Relaxed structures from a DFT study of an N dangling bond (backed by two Si) near the interface of Si3N4 on Si(001)

They can include metastable forms and reference structures, such as a clean host or a free molecule. Learned potentials proposed many of the starting structures, and made any amorphous part.

A reaction's end (H19N72Si163, charge +1), relaxed in r2SCAN:
254
Lattice="11.5491 0 0 0 11.5491 0 0.5542 0.4135 28.1478" pbc="T T T"
N 6.858 3.522 0.027
N 11.399 5.024 0.087
Si 6.565 8.944 0.053
N 6.556 10.633 0.122
H 0.111 5.984 0.279
N 4.038 3.931 0.468
N 4.161 0.219 0.575
Si 9.714 0.448 0.809
Si 9.924 4.547 0.979
Si 9.717 8.457 0.98
Si 2.479 3.46 1.151
Si 5.642 3.794 1.218
Si 2.554 11.519 1.246
Si 2.813 7.725 1.327
Si 5.649 11.412 1.417
Si 5.209 7.827 1.548
Si 9.969 2.363 2.222
Si 2.124 5.664 2.344
Si 9.765 6.38 2.377
Si 5.886 5.803 2.511
Si 9.628 10.198 2.488
Si 5.994 1.915 2.582
Si 2.165 9.636 2.579
Si 2.268 1.805 2.71
Si 5.718 9.673 2.931
Si 8.037 2.161 3.728
Si 0.183 6.054 3.701
Si 0.201 2.146 3.792
Si 7.872 6.048 3.775
Si 0.099 9.883 3.769
Si 3.965 5.77 3.888
Si 7.823 9.847 3.958
Si 4.147 1.93 4.059
Si 3.841 9.733 4.222
Si 0.182 4.109 5.111
Si 7.929 4.078 5.119
Si 0.166 7.925 5.141
Si 0.164 0.223 5.196
Si 7.893 0.27 5.228
Si 7.852 7.884 5.244
Si 4.047 3.927 5.302
Si 3.949 7.698 5.319
Si 4.005 0.121 5.495
Si 9.828 4.06 6.517
Si 9.809 0.18 6.602
Si 2.063 4.032 6.563
Si 6.02 4.032 6.561
Si 2.02 7.847 6.612
Si 5.93 7.839 6.6
Si 9.809 7.86 6.554
Si 2.013 0.203 6.689
Si 6.012 0.187 6.686
Si 9.811 2.153 7.916
Si 9.812 5.951 7.936
Si 5.976 2.149 7.98
Si 2.039 2.155 7.985
Si 2.055 5.933 7.959
Si 5.968 5.933 7.958
Si 2.067 9.768 7.974
Si 5.972 9.757 7.973
Si 9.805 9.77 7.951
Si 4.008 2.158 9.294
Si 7.909 2.154 9.315
Si 11.686 2.154 9.347
Si 11.711 5.935 9.335
Si 4.01 5.96 9.284
Si 7.887 5.951 9.31
Si 7.884 9.742 9.338
Si 11.716 9.748 9.35
Si 4.019 9.777 9.303
Si 4.018 0.188 10.592
Si 7.891 0.187 10.6
Si 11.716 0.179 10.622
Si 4 4.074 10.679
Si 7.88 4.07 10.713
Si 11.715 4.065 10.739
Si 7.872 7.822 10.736
Si 11.727 7.82 10.742
Si 4.018 7.85 10.695
Si 5.951 0.227 11.92
Si 2.104 0.209 11.951
Si 5.916 4.089 12.042
Si 9.799 11.677 11.962
Si 2.112 4.087 12.091
Si 9.797 4.078 12.088
Si 2.121 7.835 12.113
Si 5.92 7.834 12.097
Si 9.797 7.788 12.102
Si 2.15 2.109 13.343
Si 5.884 2.13 13.311
Si 9.805 2.065 13.261
Si 9.797 9.763 13.346
Si 2.078 9.859 13.321
Si 5.981 9.876 13.276
Si 2.143 5.939 13.594
Si 5.883 5.919 13.556
Si 9.801 5.925 13.588
Si 7.857 2.026 14.528
Si 11.732 2.038 14.581
Si 4.048 10.021 14.565
Si 7.871 9.744 14.676
Si 11.711 9.777 14.701
Si 4.025 2.199 14.786
Si 7.812 5.857 14.917
Si 11.764 5.94 14.976
Si 4.027 5.936 15.108
Si 7.85 11.724 15.927
Si 4.122 8.226 15.974
Si 11.663 11.73 15.994
Si 4.024 0.282 16.114
Si 7.862 3.752 16.072
Si 11.724 3.809 16.084
Si 7.768 7.875 16.148
Si 11.843 7.987 16.245
Si 4.008 3.819 16.561
Si 9.711 0.71 17.246
H 9.61 9.796 17.182
Si 9.803 3.185 17.265
Si 9.742 8.297 17.306
Si 2.359 8.682 17.398
Si 6.028 11.705 17.39
Si 2.004 11.778 17.376
Si 5.906 8.539 17.468
Si 6.174 3.226 17.643
Si 1.822 3.348 17.71
N 6.06 10.14 18.189
N 2.097 10.257 18.268
N 1.633 1.645 18.46
N 6.278 1.556 18.452
N 2.775 7.449 18.563
H 6.385 6.669 18.795
N 5.668 7.389 18.75
N 9.817 3.993 18.874
N 6.658 4.342 18.946
H 11.585 7.198 18.914
H 6.78 10.099 18.92
N 1.349 4.524 18.956
Si 9.871 11.102 19.325
N 4.032 5.115 19.437
Si 4.191 6.849 19.415
N 11.11 9.903 19.48
Si 1.36 7.347 19.55
Si 9.817 8.678 19.616
Si 8.231 4.068 19.667
Si 11.338 4.258 19.757
Si 1.232 10.154 19.792
Si 0.888 1.403 20.015
H 9.985 1.726 20.089
N 8.722 10.051 20.098
N 10.566 0.896 20.241
Si 6.42 1.685 20.209
Si 5.382 4.314 20.192
Si 2.491 4.916 20.267
N 7.849 2.601 20.592
N 0.477 2.899 20.641
N 1.626 8.749 20.565
N 5.124 2.715 20.704
N 1.75 6.346 20.826
N 1.532 11.552 20.83
H 4.004 10.289 20.854
N 9.291 7.745 20.99
H 6.116 8.66 21.035
N 8.409 5.029 21.09
N 4.164 7.185 21.189
H 10.523 0.8 21.262
N 10.963 5.057 21.274
N 5.997 0.559 21.496
Si 2.588 7.739 21.538
H 6.531 5.805 21.614
Si 8.336 9.198 21.599
N 5.792 5.115 21.668
Si 9.601 6.138 21.696
N 6.613 9.213 21.733
N 3.101 4.381 21.809
N 3.981 10.407 21.869
Si 11.256 3.482 22.047
Si 8.319 3.561 21.985
Si 4.899 1.797 22.155
Si 4.297 5.715 22.22
N 3.176 1.581 22.343
Si 5.699 10.572 22.292
Si 2.655 11.481 22.251
N 9.804 2.729 22.367
H 11.601 8.701 22.433
Si 2.521 3.116 22.836
H 11.143 11.082 22.895
N 11.311 7.949 23.046
N 2.413 8.08 23.122
N 0.836 3.038 23.205
N 8.977 9.531 23.214
N 9.292 6.403 23.423
N 8.019 3.788 23.693
N 5.446 2.026 23.813
Si 9.825 8.072 23.834
N 2.095 10.834 23.809
N 10.905 11.467 23.804
N 8.231 0.929 23.853
Si 9.121 2.393 23.902
N 4.225 5.946 23.921
Si 1.11 7.422 23.94
N 6.056 10.816 23.998
N 1.365 5.78 24.091
H 4.441 7.914 24.245
Si 9.225 11.061 24.184
Si 2.674 9.24 24.331
Si 6.593 0.873 24.447
N 3.09 3.525 24.375
H 0.606 5.271 24.538
Si 8.396 5.306 24.483
N 4.309 8.819 24.688
Si 12.006 2.742 24.834
Si 2.833 5.2 24.753
Si 0.81 11.534 24.8
N 7.051 6.284 24.885
Si 5.501 5.633 25.025
N 10.301 2.48 25.061
Si 4.473 2.788 25.074
N 1.406 8.428 25.331
Si 5.567 9.761 25.291
N 1.306 1.481 25.53
N 10.103 8.394 25.552
N 5.243 4.132 25.793
N 11.951 4.077 25.896
N 8.807 10.825 25.855
N 9.116 4.847 26.007
N 6.583 1.003 26.186
N 11.909 10.708 26.17
N 3.93 1.723 26.314
Si 10.315 3.692 26.251
N 6.988 8.829 26.277
Si 11.67 9.031 26.278
Si 6.778 7.066 26.445
Si 8.822 9.214 26.36
N 2.818 5.334 26.488
N 4.751 10.574 26.517
N 5.2 6.513 26.57
Si 2.314 1.712 26.949
Si 5.042 0.626 27.004
H 4.057 10.025 27.008
Si 8.006 11.93 27.035
Si 4.446 5.058 27.077
Si 1.418 4.571 27.161
H 10.281 3.226 27.633
Si 8.589 5.064 27.68
N 7.81 6.571 27.678
Si 12.008 11.068 27.85
N 9.048 1.316 27.894
N 2.06 3.178 27.937
H 2.988 8.324 28.043
N 11.607 9.234 28.041
N 2.045 11.881 28.002
H 7.747 2.967 28.123
H 8.393 7.298 28.081
N 8.846 8.994 28.067

A reaction's end (H19N72Si163, charge +1), relaxed in HSE06:
254
Lattice="11.5491 0 0 0 11.5491 0 0.5542 0.4135 28.1478" pbc="T T T"
N 6.872 3.528 0.03
Si 6.557 8.942 0.041
N 11.413 5.007 0.11
N 6.543 10.63 0.114
H 0.102 5.976 0.277
N 4.052 3.937 0.47
N 4.155 0.218 0.572
Si 9.707 0.445 0.807
Si 9.932 4.542 0.991
Si 9.716 8.465 0.968
Si 2.498 3.462 1.155
Si 5.653 3.798 1.219
Si 2.55 11.517 1.243
Si 2.82 7.722 1.346
Si 5.641 11.408 1.414
Si 5.213 7.826 1.557
Si 9.965 2.357 2.223
Si 2.132 5.658 2.35
Si 9.771 6.384 2.374
Si 5.893 5.803 2.515
Si 9.63 10.199 2.485
Si 5.993 1.912 2.579
Si 2.17 9.637 2.586
Si 2.272 1.803 2.71
Si 5.719 9.674 2.933
Si 8.036 2.156 3.729
Si 0.188 6.051 3.701
Si 0.202 2.144 3.79
Si 7.878 6.048 3.777
Si 0.102 9.882 3.769
Si 3.971 5.768 3.89
Si 7.826 9.847 3.957
Si 4.15 1.927 4.061
Si 3.844 9.735 4.227
Si 0.181 4.106 5.11
Si 7.93 4.075 5.119
Si 0.168 7.923 5.14
Si 0.165 0.221 5.196
Si 7.895 0.268 5.23
Si 7.855 7.885 5.244
Si 4.049 3.925 5.305
Si 3.952 7.697 5.318
Si 4.008 0.121 5.5
Si 9.828 4.056 6.518
Si 9.81 0.178 6.603
Si 2.062 4.029 6.562
Si 6.022 4.03 6.562
Si 2.022 7.845 6.611
Si 5.931 7.837 6.599
Si 9.811 7.858 6.554
Si 2.012 0.202 6.689
Si 6.015 0.185 6.689
Si 9.811 2.149 7.917
Si 9.812 5.947 7.936
Si 5.978 2.147 7.982
Si 2.037 2.153 7.985
Si 2.052 5.931 7.956
Si 5.968 5.93 7.958
Si 2.066 9.766 7.972
Si 5.973 9.754 7.974
Si 9.806 9.766 7.952
Si 4.007 2.155 9.292
Si 7.909 2.151 9.318
Si 11.685 2.151 9.348
Si 7.887 5.948 9.311
Si 11.71 5.932 9.335
Si 4.006 5.956 9.28
Si 7.884 9.738 9.34
Si 4.018 9.773 9.302
Si 11.716 9.744 9.35
Si 4.015 0.185 10.59
Si 7.89 0.183 10.601
Si 11.714 0.175 10.622
Si 3.996 4.072 10.675
Si 7.879 4.067 10.714
Si 11.714 4.062 10.739
Si 4.012 7.844 10.693
Si 7.871 7.818 10.738
Si 11.725 7.817 10.744
Si 5.947 0.222 11.917
Si 2.102 0.203 11.951
Si 5.911 4.088 12.038
Si 9.797 11.673 11.964
Si 2.11 4.082 12.091
Si 9.796 4.075 12.089
Si 2.118 7.83 12.115
Si 5.914 7.827 12.094
Si 9.795 7.785 12.105
Si 2.145 2.104 13.343
Si 5.878 2.128 13.305
Si 9.806 2.062 13.261
Si 2.072 9.854 13.322
Si 5.972 9.868 13.27
Si 9.794 9.76 13.35
Si 2.139 5.931 13.595
Si 5.879 5.914 13.555
Si 9.8 5.921 13.591
Si 7.851 2.025 14.517
Si 11.729 2.028 14.585
Si 4.043 10.019 14.564
Si 7.858 9.736 14.668
Si 11.709 9.777 14.706
Si 4.022 2.19 14.783
Si 7.809 5.851 14.916
Si 11.762 5.931 14.982
Si 4.023 5.927 15.107
Si 7.833 11.722 15.904
Si 4.114 8.221 15.971
Si 11.652 11.727 16.006
Si 4.01 0.277 16.118
Si 7.861 3.743 16.07
Si 11.724 3.795 16.09
Si 7.767 7.872 16.144
Si 11.841 7.983 16.244
Si 3.996 3.808 16.556
H 9.617 9.806 17.14
Si 9.68 0.667 17.239
Si 9.798 3.149 17.258
Si 9.742 8.311 17.298
Si 2.354 8.688 17.398
Si 6.022 11.701 17.378
Si 1.994 11.789 17.394
Si 5.902 8.536 17.459
Si 6.166 3.213 17.634
Si 1.818 3.316 17.723
N 6.076 10.137 18.171
N 2.103 10.255 18.266
N 1.644 1.65 18.477
N 6.271 1.552 18.451
N 2.771 7.442 18.554
N 5.653 7.388 18.743
H 6.374 6.675 18.792
N 9.814 3.973 18.874
N 6.654 4.329 18.941
H 11.585 7.197 18.895
H 6.818 10.101 18.877
N 1.342 4.519 18.953
Si 9.927 11.133 19.347
N 4.027 5.107 19.433
Si 4.18 6.843 19.407
Si 1.358 7.343 19.54
N 11.129 9.882 19.458
Si 8.229 4.063 19.65
Si 9.823 8.703 19.608
Si 11.336 4.247 19.75
H 10.117 1.739 19.825
Si 1.241 10.15 19.792
Si 0.804 1.367 20.019
N 10.65 0.923 20.112
N 8.757 10.072 20.109
Si 6.4 1.686 20.201
Si 5.375 4.307 20.183
Si 2.485 4.91 20.258
N 7.826 2.611 20.605
N 1.635 8.737 20.557
N 5.112 2.715 20.706
N 0.485 2.914 20.652
N 1.739 6.335 20.819
N 1.556 11.542 20.822
H 3.997 10.264 20.87
N 9.294 7.759 20.986
H 6.146 8.696 21.009
N 8.414 5.033 21.075
N 4.155 7.165 21.185
N 10.942 5.054 21.292
N 5.994 0.57 21.501
Si 2.581 7.723 21.533
H 6.5 5.827 21.584
Si 8.355 9.224 21.588
H 9.902 1.798 21.725
N 5.799 5.104 21.664
Si 9.589 6.163 21.694
N 6.63 9.236 21.723
N 3.098 4.379 21.806
N 3.988 10.413 21.878
Si 11.308 3.521 22.038
Si 8.261 3.587 21.964
Si 4.892 1.796 22.157
Si 4.291 5.702 22.21
Si 2.649 11.48 22.233
N 9.799 2.638 22.312
Si 5.702 10.579 22.287
N 3.175 1.581 22.358
H 11.613 8.71 22.441
Si 2.527 3.115 22.834
H 11.078 11.378 22.826
N 11.315 7.952 23.042
N 2.416 8.078 23.118
N 0.835 3.058 23.218
N 8.982 9.548 23.214
N 9.285 6.434 23.416
N 8.124 3.82 23.664
N 5.454 2.039 23.813
Si 9.83 8.099 23.822
N 2.087 10.843 23.799
N 10.891 11.527 23.813
N 8.225 0.938 23.858
Si 9.108 2.384 23.93
N 4.227 5.939 23.913
Si 1.112 7.428 23.94
N 6.058 10.817 23.996
N 1.369 5.787 24.111
H 4.429 7.93 24.238
Si 9.231 11.063 24.186
Si 2.666 9.254 24.316
Si 6.58 0.869 24.449
N 3.085 3.523 24.379
Si 8.422 5.348 24.492
H 0.62 5.288 24.584
N 4.3 8.83 24.686
Si 12.026 2.758 24.849
Si 2.84 5.201 24.756
Si 0.804 11.544 24.786
N 7.049 6.275 24.89
N 10.313 2.545 25.034
Si 5.494 5.636 25.024
Si 4.471 2.786 25.076
N 1.401 8.446 25.32
Si 5.565 9.762 25.287
N 1.306 1.486 25.535
N 10.1 8.41 25.541
N 5.239 4.133 25.789
N 8.797 10.829 25.849
N 11.967 4.087 25.913
N 9.132 4.883 26.009
N 6.579 1.002 26.184
N 11.892 10.723 26.155
N 3.933 1.715 26.31
Si 10.327 3.728 26.254
N 6.986 8.828 26.273
Si 11.662 9.048 26.262
Si 6.777 7.065 26.447
Si 8.816 9.219 26.354
N 2.826 5.333 26.494
N 4.758 10.569 26.52
N 5.201 6.51 26.563
Si 5.044 0.619 27.006
Si 2.32 1.709 26.953
H 4.053 10.023 26.995
Si 7.999 11.927 27.038
Si 4.452 5.054 27.078
Si 1.437 4.568 27.179
H 10.252 3.214 27.619
Si 8.595 5.077 27.688
N 7.806 6.578 27.684
Si 11.998 11.075 27.837
N 9.042 1.312 27.892
N 2.082 3.175 27.942
N 11.597 9.251 28.023
N 2.037 11.881 28.002
H 7.764 2.975 28.128
H 8.388 7.312 28.075
H 2.998 8.321 28.063
N 8.84 8.997 28.058

A reaction's end (H19N72Si163, charge +1), relaxed in HSE06:
254
Lattice="11.5491 0 0 0 11.5491 0 0.5542 0.4135 28.1478" pbc="T T T"
N 6.829 3.51 0.027
Si 6.528 8.927 0.048
N 11.375 4.988 0.079
N 6.517 10.616 0.123
H 0.049 5.965 0.219
N 4.014 3.928 0.463
N 4.131 0.219 0.577
Si 9.683 0.432 0.799
Si 9.911 4.522 0.988
Si 9.691 8.444 0.973
Si 2.459 3.455 1.146
Si 5.615 3.79 1.217
Si 2.527 11.517 1.248
Si 2.805 7.722 1.354
Si 5.618 11.403 1.417
Si 5.194 7.822 1.572
Si 9.956 2.345 2.22
Si 2.115 5.658 2.351
Si 9.763 6.368 2.373
Si 5.878 5.796 2.515
Si 9.619 10.19 2.482
Si 5.977 1.91 2.579
Si 2.16 9.64 2.594
Si 2.257 1.805 2.712
Si 5.708 9.675 2.94
Si 8.027 2.161 3.724
Si 0.181 6.056 3.706
Si 0.194 2.151 3.795
Si 7.87 6.047 3.775
Si 0.095 9.888 3.774
Si 3.96 5.772 3.892
Si 7.821 9.852 3.958
Si 4.139 1.936 4.061
Si 3.837 9.742 4.234
Si 0.19 4.115 5.118
Si 7.937 4.08 5.118
Si 0.175 7.93 5.147
Si 0.17 0.231 5.201
Si 7.901 0.277 5.227
Si 7.862 7.889 5.24
Si 4.054 3.933 5.308
Si 3.957 7.704 5.321
Si 4.012 0.132 5.502
Si 9.837 4.07 6.52
Si 9.818 0.194 6.604
Si 2.076 4.046 6.574
Si 6.033 4.043 6.561
Si 2.035 7.856 6.622
Si 5.944 7.854 6.597
Si 9.819 7.87 6.556
Si 2.022 0.219 6.696
Si 6.026 0.204 6.684
Si 9.832 2.166 7.92
Si 9.834 5.962 7.939
Si 2.063 2.171 7.997
Si 6 2.164 7.982
Si 2.086 5.946 7.977
Si 5.996 5.95 7.952
Si 2.09 9.785 7.978
Si 5.997 9.776 7.969
Si 9.825 9.784 7.95
Si 4.04 2.179 9.303
Si 7.932 2.173 9.319
Si 0.185 5.953 9.341
Si 4.059 5.983 9.297
Si 7.91 5.97 9.312
Si 4.051 9.805 9.302
Si 7.908 9.766 9.339
Si 11.708 2.175 9.352
Si 0.189 9.769 9.35
Si 4.059 0.211 10.603
Si 7.926 0.211 10.606
Si 11.747 0.201 10.624
Si 4.066 4.095 10.692
Si 7.91 4.09 10.715
Si 11.749 4.084 10.747
Si 7.905 7.846 10.731
Si 11.758 7.845 10.742
Si 4.073 7.888 10.7
Si 5.995 0.246 11.937
Si 2.139 0.24 11.95
Si 9.835 11.711 11.97
Si 2.167 4.128 12.074
Si 5.978 4.091 12.086
Si 9.822 4.106 12.088
Si 9.825 7.821 12.1
Si 2.167 7.87 12.093
Si 5.977 7.878 12.117
Si 9.846 2.101 13.271
Si 2.218 2.157 13.319
Si 9.833 9.795 13.348
Si 2.127 9.884 13.31
Si 6.071 9.918 13.319
Si 5.969 2.117 13.368
Si 2.193 5.984 13.571
Si 5.928 5.958 13.561
Si 9.831 5.959 13.58
Si 11.802 2.148 14.54
Si 4.105 10.03 14.548
Si 7.95 2.001 14.618
Si 11.754 9.82 14.678
Si 4.071 2.197 14.796
Si 7.965 9.835 14.758
Si 7.851 5.917 14.925
Si 11.809 6.006 14.933
Si 4.065 5.959 15.098
Si 11.792 0.268 15.886
Si 4.15 8.246 15.97
Si 4.118 0.259 16.109
Si 7.864 3.803 16.059
Si 11.78 3.918 16.065
Si 8.097 11.761 16.148
Si 7.827 7.935 16.177
Si 11.854 8.025 16.221
Si 4.026 3.842 16.544
Si 9.832 3.335 17.2
H 9.738 9.887 17.301
Si 2.071 11.781 17.322
Si 10.097 0.949 17.36
Si 9.792 8.38 17.355
Si 2.347 8.674 17.359
Si 6.121 11.695 17.398
Si 5.927 8.546 17.472
Si 6.174 3.225 17.637
Si 1.854 3.357 17.701
N 6.083 10.138 18.206
N 1.962 10.243 18.211
N 1.714 1.675 18.351
N 6.263 1.563 18.453
N 2.8 7.396 18.487
N 5.667 7.366 18.724
N 9.748 4.095 18.826
H 6.421 6.698 18.837
H 11.656 7.277 18.87
H 6.793 10.083 18.945
N 10.658 0.636 19.03
N 6.63 4.324 18.959
N 1.311 4.435 19.027
N 4.004 5.086 19.436
Si 4.197 6.815 19.379
Si 1.424 7.37 19.523
Si 0.658 1.293 19.698
Si 8.204 4.05 19.664
Si 11.252 4.186 19.729
Si 9.748 8.644 19.687
Si 1.218 10.119 19.799
N 11.103 9.702 19.919
Si 6.368 1.663 20.201
Si 5.345 4.269 20.182
N 8.667 10.003 20.2
Si 10.053 11.036 20.153
Si 2.458 4.918 20.264
N 11.699 2.687 20.51
N 1.861 8.768 20.483
N 7.784 2.588 20.611
N 5.067 2.678 20.697
N 1.415 11.582 20.735
N 1.738 6.36 20.814
H 3.923 10.203 20.857
N 9.164 7.664 21.02
N 8.386 4.984 21.114
N 4.191 7.12 21.181
H 5.967 8.517 21.22
N 10.927 4.959 21.293
N 5.957 0.536 21.498
Si 2.634 7.719 21.525
H 10.101 11.724 21.459
H 6.48 5.755 21.6
N 5.779 5.029 21.683
Si 9.569 6.093 21.726
Si 8.232 9.111 21.652
H 9.698 1.737 21.756
N 3.054 4.358 21.8
N 6.511 9.169 21.782
N 3.903 10.42 21.852
Si 11.22 3.373 21.968
Si 8.18 3.55 21.993
Si 4.847 1.761 22.146
Si 4.275 5.654 22.209
Si 2.549 11.492 22.173
N 3.129 1.561 22.33
N 9.7 2.573 22.338
Si 5.617 10.557 22.29
H 11.532 8.702 22.425
Si 2.483 3.086 22.814
H 11.024 11.305 22.874
N 11.265 7.92 23.01
N 0.784 2.976 23.144
N 2.388 8.068 23.098
N 8.907 9.479 23.25
N 9.283 6.37 23.452
N 8.057 3.779 23.698
N 5.401 2.014 23.804
Si 9.797 8.049 23.839
N 2.01 10.834 23.752
N 8.169 0.895 23.88
N 4.196 5.912 23.906
Si 1.078 7.409 23.9
N 10.83 11.469 23.854
Si 9.043 2.346 23.962
N 5.983 10.804 24.001
N 1.34 5.769 24.071
Si 9.171 11.015 24.205
H 4.363 7.909 24.268
Si 2.613 9.254 24.288
N 3.024 3.496 24.365
Si 6.522 0.845 24.455
H 0.578 5.265 24.512
Si 8.389 5.303 24.515
Si 2.799 5.181 24.738
N 4.241 8.824 24.689
Si 11.994 2.733 24.805
Si 0.757 11.521 24.79
N 7.021 6.246 24.895
N 10.282 2.52 25.026
Si 5.462 5.611 25.02
Si 4.417 2.763 25.065
N 1.352 8.428 25.284
Si 5.512 9.745 25.296
N 1.263 1.466 25.525
N 10.073 8.382 25.553
N 5.189 4.108 25.777
N 11.946 4.069 25.866
N 8.757 10.798 25.869
N 9.103 4.841 26.028
N 6.539 0.983 26.189
Si 10.316 3.699 26.25
N 11.89 10.693 26.167
N 3.889 1.693 26.303
N 6.948 8.804 26.281
Si 11.635 9.021 26.261
Si 6.743 7.041 26.45
Si 8.783 9.187 26.366
N 2.789 5.319 26.474
N 4.722 10.55 26.541
N 5.165 6.487 26.556
Si 2.276 1.692 26.947
Si 5.005 0.607 27.011
H 4.009 10.011 27.011
Si 7.965 11.909 27.042
Si 1.4 4.548 27.149
Si 4.41 5.035 27.068
H 10.291 3.199 27.623
Si 8.564 5.05 27.697
N 7.776 6.552 27.684
Si 11.976 11.05 27.845
N 9.015 1.3 27.885
N 2.044 3.164 27.93
N 11.572 9.223 28.025
N 2.009 11.871 28.009
H 7.719 2.956 28.128
H 8.347 7.288 28.086
H 2.985 8.325 28.071
N 8.809 8.971 28.07
